Relaxed crystal structures

KSrBe2(BO3)2F (P63/m), relaxed in r2SCAN:
{"group": "P6_3/m", "cell": {"a": 4.773, "c": 15.068}, "sites": [["K", "2a", 0, 0, 0.25], ["Sr", "2b", 0, 0, 0], ["Be", "4f", "1/3", "2/3", 0.1385], ["B", "4f", "1/3", "2/3", 0.6121], ["O", "12i", 0.0214, 0.411, 0.6103], ["F", "2c", "1/3", "2/3", 0.25]]}

(ClF6)(BF4) (P4/n), relaxed in r2SCAN:
{"group": "P4/n", "origin": 2, "cell": {"a": 7.261, "c": 5.648}, "sites": [["B", "2a", 0.25, 0.75, 0], ["Cl", "2c", 0.25, 0.25, 0.3488], ["F", "2c", 0.25, 0.25, 0.0726], ["F", "2c", 0.25, 0.25, 0.6271], ["F", "8g", 0.4479, 0.3402, 0.3487], ["F", "8g", 0.7774, 0.405, 0.1443]]}

Be8BC2N (P4/mmm), relaxed in r2SCAN:
{"group": "P4/mmm", "cell": {"a": 4.361, "c": 4.368}, "sites": [["B", "1a", 0, 0, 0], ["N", "1c", 0.5, 0.5, 0], ["C", "2e", 0, 0.5, 0.5], ["Be", "8r", 0.246, 0.246, 0.2524]]}

Be4BC2 (R-3m), relaxed in r2SCAN:
{"group": "R-3m", "cell": {"a": 3.038, "c": 34.809}, "sites": [["B", "6c", 0, 0, 0.3408], ["C", "6c", 0, 0, 0.3928], ["C", "6c", 0, 0, 0.7975], ["Be", "6c", 0, 0, 0.0384], ["Be", "6c", 0, 0, 0.7438], ["Be", "6c", 0, 0, 0.4463], ["Be", "6c", 0, 0, 0.1487]]}

Be5B12 (R3m), relaxed in SCAN:
{"group": "R3m", "cell": {"a": 6.119, "c": 11.774}, "sites": [["Be", "3a", 0, 0, 0], ["Be", "3a", 0, 0, 0.2633], ["Be", "9b", 0.1221, 0.8779, 0.1288], ["B", "9b", 0.1041, 0.8959, 0.5376], ["B", "9b", 0.1551, 0.8449, 0.6825], ["B", "9b", 0.1745, 0.8255, 0.2915], ["B", "9b", 0.2288, 0.7712, 0.4361]]}

Be3B14 (R3m), relaxed in SCAN:
{"group": "R3m", "cell": {"a": 5.838, "c": 12.192}, "sites": [["Be", "9b", 0.1277, 0.8723, 0], ["B", "3a", 0, 0, 0.124], ["B", "3a", 0, 0, 0.8856], ["B", "9b", 0.1103, 0.8897, 0.4032], ["B", "9b", 0.165, 0.835, 0.5422], ["B", "9b", 0.1661, 0.8339, 0.1539], ["B", "9b", 0.2246, 0.7754, 0.2946]]}

Be15SiB2C6 (P-4m2), relaxed in r2SCAN:
{"group": "P-4m2", "cell": {"a": 3.122, "c": 17.696}, "sites": [["Si", "1a", 0, 0, 0], ["Be", "1b", 0.5, 0.5, 0], ["B", "2g", 0, 0.5, 0.0669], ["Be", "2e", 0, 0, 0.1353], ["Be", "2f", 0.5, 0.5, 0.1325], ["C", "2g", 0, 0.5, 0.8048], ["Be", "2e", 0, 0, 0.2563], ["Be", "2f", 0.5, 0.5, 0.2555], ["C", "2g", 0, 0.5, 0.3169], ["Be", "2e", 0, 0, 0.3781], ["Be", "2f", 0.5, 0.5, 0.3778], ["C", "2g", 0, 0.5, 0.561], ["Be", "1c", 0.5, 0.5, 0.5], ["Be", "1d", 0, 0, 0.5]]}

Be3SiB2 (Pn-3m), relaxed in SCAN:
{"group": "Pn-3m", "origin": 1, "cell": {"a": 4.667}, "sites": [["Si", "2a", 0, 0, 0], ["B", "4b", 0.25, 0.25, 0.25], ["Be", "6d", 0, 0.5, 0.5]]}

Be15SiB2C6 (Pmmn), relaxed in r2SCAN:
{"group": "Pmmn", "origin": 2, "cell": {"a": 3.122, "b": 3.122, "c": 35.383}, "sites": [["Si", "2a", 0.25, 0.25, 0.0668], ["B", "2b", 0.25, 0.75, 0.0334], ["B", "2b", 0.25, 0.75, 0.8998], ["C", "2b", 0.25, 0.75, 0.1644], ["C", "2b", 0.25, 0.75, 0.7747], ["C", "2b", 0.25, 0.75, 0.2864], ["C", "2b", 0.25, 0.75, 0.6526], ["C", "2b", 0.25, 0.75, 0.4084], ["C", "2b", 0.25, 0.75, 0.5305], ["Be", "2a", 0.25, 0.25, 0.9986], ["Be", "2a", 0.25, 0.25, 0.933], ["Be", "2a", 0.25, 0.25, 0.1345], ["Be", "2a", 0.25, 0.25, 0.8669], ["Be", "2a", 0.25, 0.25, 0.195], ["Be", "2a", 0.25, 0.25, 0.8054], ["Be", "2a", 0.25, 0.25, 0.2559], ["Be", "2a", 0.25, 0.25, 0.7442], ["Be", "2a", 0.25, 0.25, 0.3169], ["Be", "2a", 0.25, 0.25, 0.6831], ["Be", "2a", 0.25, 0.25, 0.3779], ["Be", "2a", 0.25, 0.25, 0.6221], ["Be", "2a", 0.25, 0.25, 0.439], ["Be", "2a", 0.25, 0.25, 0.561], ["Be", "2a", 0.25, 0.25, 0.5]]}

Be15SiB2C6 (Imm2), relaxed in r2SCAN:
{"group": "Imm2", "cell": {"a": 6.24, "b": 6.266, "c": 8.843}, "sites": [["Si", "2a", 0, 0, 1.0029], ["Be", "2a", 0, 0, 0.2578], ["Be", "2a", 0, 0, 0.4974], ["Be", "2a", 0, 0, 0.7402], ["Be", "2b", 0, 0.5, 0.9991], ["Be", "2b", 0, 0.5, 0.2488], ["Be", "2b", 0, 0.5, 0.5029], ["Be", "2b", 0, 0.5, 0.7528], ["Be", "8e", 0.2557, 0.2621, 1.0024], ["Be", "8e", 0.2502, 0.2465, 0.2515], ["B", "4d", 0, 0.2511, 0.1258], ["C", "4d", 0, 0.2492, 0.625], ["C", "4c", 0.2492, 0, 0.3762], ["C", "4c", 0.2474, 0, 0.8757]]}
